Relaxed structures from a DFT study of these cases:
- an As dangling bond (backed by one As, one Ga and one In) with added OH near the interface of Al2O3 on As-terminated In0.5Ga0.5As(001)
- an As dangling bond (backed by one As, one Ga and one In) near the interface of Al2O3 on As-terminated In0.5Ga0.5As(001)

They can include metastable forms and reference structures, such as a clean host or a free molecule. Learned potentials proposed many of the starting structures, and made any amorphous part.

A periodic cell (Al58As56Ga24H4In24O82), relaxed in HSE06:
248
Lattice="11.849 0 0 0 11.7451 0 -0.5169 -0.4714 31.2563" pbc="T T T"
As 0.92 0.752 0.236
As 7.942 2.089 0.245
As 4.15 4.724 0.218
As 8.109 7.746 0.278
As 10.647 4.846 0.396
H 5.249 5.757 0.412
As 0.654 6.508 0.482
As 3.456 9.359 0.66
As 9.584 9.698 0.653
In 11.799 2.774 1.561
In 5.79 8.735 1.551
Ga 2.652 11.492 1.604
Ga 8.513 0.017 1.741
In 5.713 2.955 1.675
Ga 2.613 5.734 1.89
Ga 9.001 5.944 1.862
In 11.689 8.618 1.869
As 4.108 1.323 3.016
As 10.079 1.403 3.104
As 7.376 4.422 3.109
As 4.18 7.208 3.174
As 7.239 10.189 3.208
As 1.403 4.138 3.294
As 1.382 10.147 3.291
As 10.137 7.3 3.508
In 5.648 -0.067 4.639
Ga 8.682 2.843 4.571
Ga 2.838 2.742 4.667
In 5.707 5.733 4.676
Ga 2.796 8.655 4.663
In 11.581 11.634 4.652
In 11.709 5.662 4.772
Ga 8.643 8.766 4.755
As 1.406 1.31 6.119
As 7.309 1.378 6.078
As 4.115 10.169 6.138
As 4.164 4.223 6.154
As 10.015 4.246 6.156
As 1.438 7.205 6.163
As 7.271 7.241 6.154
As 10.034 10.199 6.189
Ga 8.663 -0.072 7.586
In 5.752 2.792 7.635
In 11.665 2.792 7.586
Ga 2.783 5.718 7.585
Ga 8.658 5.766 7.592
In 5.701 8.715 7.631
In 11.651 8.68 7.602
Ga 2.748 11.606 7.617
As 4.134 1.328 9.093
As 10.054 1.347 9.059
As 1.395 4.287 9.055
As 7.307 4.308 9.095
As 4.114 7.192 9.059
As 10.029 7.225 9.072
As 1.382 10.15 9.094
As 7.319 10.197 9.065
In 11.643 -0.104 10.548
Ga 2.764 2.829 10.52
Ga 8.707 2.83 10.503
In 11.615 5.728 10.516
Ga 2.742 8.635 10.521
Ga 8.665 8.721 10.536
In 5.759 -0.105 10.574
In 5.674 5.75 10.566
As 4.173 10.079 11.938
As 1.364 1.421 11.993
As 7.358 1.418 12.018
As 10.071 4.229 12.012
As 1.333 7.19 12
As 7.27 7.243 11.994
As 10.055 10.18 12.026
As 4.107 4.257 12.06
Ga 2.803 -0.132 13.255
Ga 8.632 5.707 13.357
Ga 8.76 -0.012 13.476
In 5.776 2.846 13.547
Ga 2.638 5.685 13.475
In 11.616 8.67 13.491
In -0.19 2.844 13.6
In 5.703 8.672 13.554
As 1.397 10.304 14.748
As 4.125 1.257 14.784
As 9.929 7.121 14.843
As 3.969 7.152 14.911
As 7.337 10.319 14.874
As 7.336 4.403 15.022
As 10.1 1.393 15.149
As 1.348 4.295 15.17
Ga 8.509 8.644 16.213
Ga 2.87 8.966 16.215
In 5.619 -0.129 16.414
Ga 2.789 2.558 16.408
Ga 8.681 2.954 16.538
In 5.516 5.698 16.454
In 11.445 5.793 16.544
In 0.077 0.03 16.55
As 0.585 8.124 17.329
As 10.679 9.549 17.403
As 6.486 7.935 17.543
As 4.589 3.558 17.701
H 8.422 0.338 17.798
As 2.234 0.59 17.849
As 4.635 9.623 17.836
As 7.315 1.375 17.852
As 10.014 4.447 18.292
Al 3.065 4.758 18.982
O 2.453 6.472 19.046
H 3.032 7.235 18.973
O 9.679 11.35 19.741
O 1.481 4.412 19.753
O -0.018 1.827 19.942
Al -0.071 3.606 19.876
O 6.926 5.929 19.859
Al 8.677 5.717 20.003
Al 6.938 7.844 19.953
Al 1.568 0.973 20.189
O 6.939 9.624 20.185
O 4.658 0.399 20.264
Al 7.438 1.754 20.335
O 8.826 7.504 20.394
Al 10.408 0.941 20.514
O 9.157 2.258 20.51
Al 8.36 10.632 20.547
O 3.938 5.112 20.572
O 6.051 2.823 20.701
Al 5.681 10.859 20.717
Al 4.425 1.998 20.767
Al 5.524 5.743 20.923
Al 2.158 5.879 20.933
O 7.198 0.14 21.034
O 2.658 2.185 20.962
O 5.497 7.522 21.136
O 1.045 -0.272 21.271
O 2.683 7.514 21.535
O 11.177 3.791 21.578
O 8.787 4.939 21.612
O 0.419 6.354 21.571
Al 9.849 8.217 21.721
O -0.315 8.809 21.926
O 9.131 9.839 21.923
Al 9.366 3.282 21.986
O 4.739 10.051 22.048
Al 4.181 8.307 22.082
O 10.484 0.698 22.304
O 2.036 4.733 22.418
O 6.295 5.127 22.438
Al 0.607 10.318 22.437
O 4.439 2.685 22.54
Al 6.157 3.332 22.464
Al 1.106 7.774 22.456
O 7.767 2.507 22.564
Al 2.66 3.107 22.573
Al 0.262 4.928 22.59
Al 7.955 5.854 22.95
O 9.246 7.151 23.018
O 1.887 9.353 23.13
O 1.19 2.47 23.338
Al 9.71 10.835 23.266
Al 11.397 1.819 23.354
Al 4.775 10.98 23.626
O 10.059 2.945 23.661
O 5.873 0.742 23.768
O 4.139 7.726 23.784
O 11.38 10.713 23.874
O 8.442 0.018 24.03
Al 7.452 1.494 24.011
O 3.517 0.511 24.131
O 1.267 7.191 24.142
O 6.176 3.131 24.323
O -0.383 5.103 24.28
O 7.094 6.996 24.31
Al 4.608 1.961 24.419
O 8.348 4.822 24.394
O 6.11 10 24.404
O 3.215 3.282 24.639
Al 2.579 8.519 24.607
O 9.01 9.429 24.556
Al 8.785 7.705 24.661
Al 5.401 7.157 24.85
Al 9.986 4.244 24.874
O 3.747 9.965 24.886
O -0.031 1.407 25.04
Al 7.683 10.455 24.988
Al 6.706 4.633 25.109
Al 1.544 2.429 25.19
O 5.127 5.446 25.287
Al -0.128 -0.277 25.432
Al 0.861 5.927 25.364
Al 3.003 -0.29 25.688
O 7.9 1.656 25.813
Al 3.617 4.582 25.815
O 2.538 5.903 25.99
O 9.578 6.972 25.98
Al 5.292 9.841 26.021
O 1.348 10.748 25.983
O 0.999 3.768 26.209
O 2.438 1.317 26.286
O 4.932 1.985 26.259
O 9.883 3.431 26.438
O 5.325 8.083 26.364
O 2.22 8.434 26.354
O 10.316 0.029 26.505
Al 9.521 1.653 26.608
O 7.081 10.263 26.624
Al 6.553 2.332 26.746
O 6.838 4.091 26.758
O 0.321 6.641 26.93
O 4.397 11.119 26.9
Al 10.633 7.516 27.231
O 11.149 9.224 27.284
Al 1.134 9.549 27.37
Al 3.498 2.027 27.531
O 3.496 3.842 27.475
Al 2.166 6.979 27.49
Al 1.128 3.668 27.966
Al 10.611 10.797 28.003
Al 5.216 7.615 28.095
Al 9.701 3.707 28.286
O 3.842 6.531 28.303
Al 7.66 10.029 28.285
O 9.369 1.937 28.375
O 6.888 2.015 28.415
Al 6.766 4.832 28.355
O 8.349 8.478 28.432
O 0.443 11.105 28.41
O 6.593 6.564 28.451
O 1.829 2.124 28.608
O 11.362 4.107 28.659
O 1.699 5.276 28.729
O 1.772 8.435 28.685
O 9.034 11.117 28.727
Al 4.737 11.222 28.66
O 8.475 4.907 28.76
O 10.339 6.763 28.83
O 4.702 9.161 28.812
O 4.437 1.338 28.91
Al 3.62 4.884 28.988
O 6.529 11.186 29.041
Al 8.438 6.859 29.094
Al 7.994 0.815 29.202
O 5.429 4.089 29.223
O 2.963 11.036 29.202
Al 1.536 0.458 29.349
Al -0.078 5.736 29.317
Al 3.054 9.274 29.602
Al 5.667 2.346 29.686
H 9.468 9.439 30.477
